Relaxed structures from a DFT study of Pt on Ga's site in GaN (P63mc)

They can include metastable forms, forms that only their symmetry keeps from distorting, and reference structures, such as a clean host or a free molecule. Many lattices were held, and may come from another functional. Learned potentials proposed many of the starting structures, and made any amorphous part.

A supercell with the defect (77 Ga, 78 N and 1 Pt atoms, net moment 3 μB), relaxed in HSE06:
156
Lattice="11.1438 -2.7574 5.1846 -1.592 -8.2721 10.3692 6.3679 -5.5148 -10.3692" pbc="T T T"
N 7.961 -6.436 -8.413
Ga 6.366 -7.349 -7.776
N 9.545 -7.355 -5.823
N 12.714 -7.354 -5.825
N 6.366 -7.349 -5.823
N 4.766 -4.602 -5.8
Ga 6.373 -9.188 -5.193
Ga 4.773 -6.439 -5.176
Ga 7.958 -6.438 -5.177
Ga 11.132 -6.434 -5.185
N 6.377 -9.187 -3.243
N 9.553 -9.191 -3.231
N 12.735 -9.191 -3.232
N 15.916 -9.193 -3.23
N 4.775 -6.439 -3.224
N 7.96 -6.435 -3.226
N 11.141 -6.434 -3.231
N 3.182 -3.678 -3.225
N 6.367 -3.678 -3.23
Ga 4.777 -10.095 -2.624
Ga 7.961 -10.11 -2.596
Ga 11.144 -10.111 -2.594
Ga 14.324 -10.113 -2.594
Ga 6.37 -7.354 -2.589
Ga 9.551 -7.354 -2.59
Ga 12.73 -7.354 -2.591
Ga 15.898 -7.365 -2.566
Ga 4.777 -4.598 -2.592
Ga 7.959 -4.595 -2.595
N 6.486 -12.934 -0.69
N 4.777 -9.976 -0.689
N 7.964 -10.109 -0.639
N 11.147 -10.109 -0.639
N 14.327 -10.109 -0.641
N 9.554 -7.352 -0.637
N 12.735 -7.352 -0.638
N 3.174 -7.335 -0.638
N 6.379 -7.337 -0.637
N 4.781 -4.599 -0.638
N 7.963 -4.591 -0.641
N 11.146 -4.598 -0.643
N 3.195 -1.855 -0.637
Pt 4.775 -11.95 0.015
Ga 7.989 -11.944 0.005
Ga 11.155 -11.947 0.001
Ga 14.327 -11.947 -0.008
Ga 6.387 -9.171 0.006
Ga 9.556 -9.19 0
Ga 12.736 -9.19 0
Ga 4.778 -6.435 -0.002
Ga 7.966 -6.425 0
Ga 11.144 -6.434 0.001
Ga 14.323 -6.434 0.009
Ga 3.19 -3.686 -0.001
Ga 6.37 -3.676 -0.002
Ga 1.602 -0.945 0.004
N 14.32 -11.944 1.942
N 9.552 -3.686 1.941
N 9.549 -14.706 1.953
N 7.963 -11.95 1.957
N 11.145 -11.947 1.955
N 3.183 -9.188 1.956
N 6.368 -9.19 1.958
N 9.55 -9.193 1.955
N 12.733 -9.19 1.954
N 1.59 -6.432 1.954
N 4.776 -6.435 1.954
N 7.961 -6.434 1.954
N 11.143 -6.435 1.954
N 3.186 -3.679 1.953
N 6.369 -3.677 1.953
N 4.775 -11.95 2.109
Ga 6.388 -12.88 2.619
Ga 9.556 -12.869 2.593
Ga 12.737 -12.868 2.589
Ga 4.775 -10.088 2.619
Ga 7.958 -10.112 2.596
Ga 11.143 -10.109 2.592
Ga 14.324 -10.11 2.594
Ga 6.369 -7.35 2.593
Ga 9.551 -7.354 2.592
Ga 12.734 -7.353 2.594
Ga 3.183 -7.349 2.591
Ga 1.592 -4.593 2.588
Ga 4.777 -4.596 2.591
Ga 7.96 -4.597 2.591
Ga 11.143 -4.596 2.588
Ga 3.186 -1.842 2.592
Ga 6.365 -1.838 2.59
N 14.209 -15.691 4.494
N 9.551 -12.867 4.548
N 12.734 -12.866 4.545
N 1.595 -10.112 4.546
N 7.958 -10.111 4.55
N 11.141 -10.109 4.546
N 3.185 -7.353 4.544
N 6.365 -7.358 4.547
N 9.551 -7.355 4.546
N 12.733 -7.349 4.547
N 1.594 -4.593 4.54
N 4.774 -4.598 4.545
N 7.948 -4.612 4.545
N 11.142 -4.596 4.545
N 6.377 -12.873 4.569
N 4.774 -10.101 4.569
Ga 12.706 -14.701 5.188
Ga 4.774 -11.95 5.182
Ga 7.963 -11.947 5.193
Ga 11.141 -11.947 5.184
Ga 14.31 -11.928 5.189
Ga 3.18 -9.187 5.192
Ga 6.369 -9.191 5.193
Ga 9.55 -9.192 5.185
Ga 12.728 -9.183 5.185
Ga 1.596 -6.43 5.175
Ga 4.775 -6.435 5.183
Ga 7.955 -6.443 5.184
Ga 11.141 -6.434 5.184
Ga 3.184 -3.678 5.184
Ga 6.365 -3.678 5.182
Ga 9.54 -3.701 5.188
N 12.731 -14.708 7.141
N 7.962 -11.947 7.144
N 11.146 -11.949 7.138
N 3.18 -9.19 7.144
N 6.369 -9.192 7.144
N 9.553 -9.191 7.139
N 1.601 -6.429 7.125
N 4.777 -6.433 7.137
N 7.96 -6.436 7.138
N 11.143 -6.431 7.138
Ga 0.013 -7.36 7.745
Ga 9.553 -12.869 7.775
Ga 12.738 -12.869 7.778
Ga 1.591 -10.113 7.78
Ga 4.774 -10.112 7.775
Ga 7.961 -10.109 7.779
Ga 11.144 -10.111 7.775
Ga 3.186 -7.351 7.778
Ga 6.367 -7.352 7.774
Ga 9.553 -7.352 7.775
N 4.777 -10.112 9.728
N 7.962 -10.108 9.732
N 11.146 -10.111 9.73
N 3.206 -7.353 9.731
N 6.373 -7.352 9.726
N 9.555 -7.351 9.729
Ga 7.963 -11.951 10.36
Ga 11.145 -11.953 10.361
Ga 3.186 -9.192 10.367
Ga 6.365 -9.189 10.359
Ga 9.554 -9.19 10.363
N 11.144 -11.959 12.311
N 6.358 -9.186 12.31
N 9.552 -9.191 12.323
Ga 7.947 -10.117 12.929
